Relaxed crystal structures

Ti2NbSi2 (P4/mbm), relaxed in r2SCAN:
{"group": "P4/mbm", "cell": {"a": 6.7, "c": 3.419}, "sites": [["Ti", "4g", 0.1731, 0.6731, 0], ["Nb", "2b", 0, 0, 0.5], ["Si", "4h", 0.3744, 0.8744, 0.5]]}

Ti2NbCo3 (Imma), relaxed in r2SCAN:
{"group": "Imma", "cell": {"a": 4.26, "b": 6.068, "c": 12.791}, "sites": [["Ti", "4e", 0, 0.25, 0.1662], ["Ti", "4e", 0, 0.25, 0.5016], ["Nb", "4e", 0, 0.25, 0.8308], ["Co", "4a", 0, 0, 0], ["Co", "8h", 0, 0.0116, 0.3362]]}

Nb2CuSi2 (Immm), relaxed in r2SCAN:
{"group": "Immm", "cell": {"a": 3.691, "b": 5.154, "c": 7.623}, "sites": [["Nb", "4i", 0, 0, 0.3002], ["Cu", "2b", 0, 0.5, 0.5], ["Si", "4g", 0, 0.2687, 0]]}

Nb2CuSi2 (P4/mbm), relaxed in r2SCAN:
{"group": "P4/mbm", "cell": {"a": 6.365, "c": 3.636}, "sites": [["Nb", "4g", 0.1726, 0.6726, 0], ["Cu", "2b", 0, 0, 0.5], ["Si", "4h", 0.3695, 0.8695, 0.5]]}

HfNbB2 (Amm2), relaxed in r2SCAN:
{"group": "Amm2", "cell": {"a": 3.172, "b": 3.387, "c": 9.029}, "sites": [["Hf", "2a", 0, 0, 0], ["Nb", "2b", 0.5, 0, 0.2883], ["B", "2a", 0, 0, 0.7062], ["B", "2b", 0.5, 0, 0.5964]]}

TaNbB2 (Amm2), relaxed in r2SCAN:
{"group": "Amm2", "cell": {"a": 3.161, "b": 3.288, "c": 8.713}, "sites": [["Ta", "2a", 0, 0, 0], ["Nb", "2b", 0.5, 0, 0.2907], ["B", "2a", 0, 0, 0.7041], ["B", "2b", 0.5, 0, 0.5857]]}
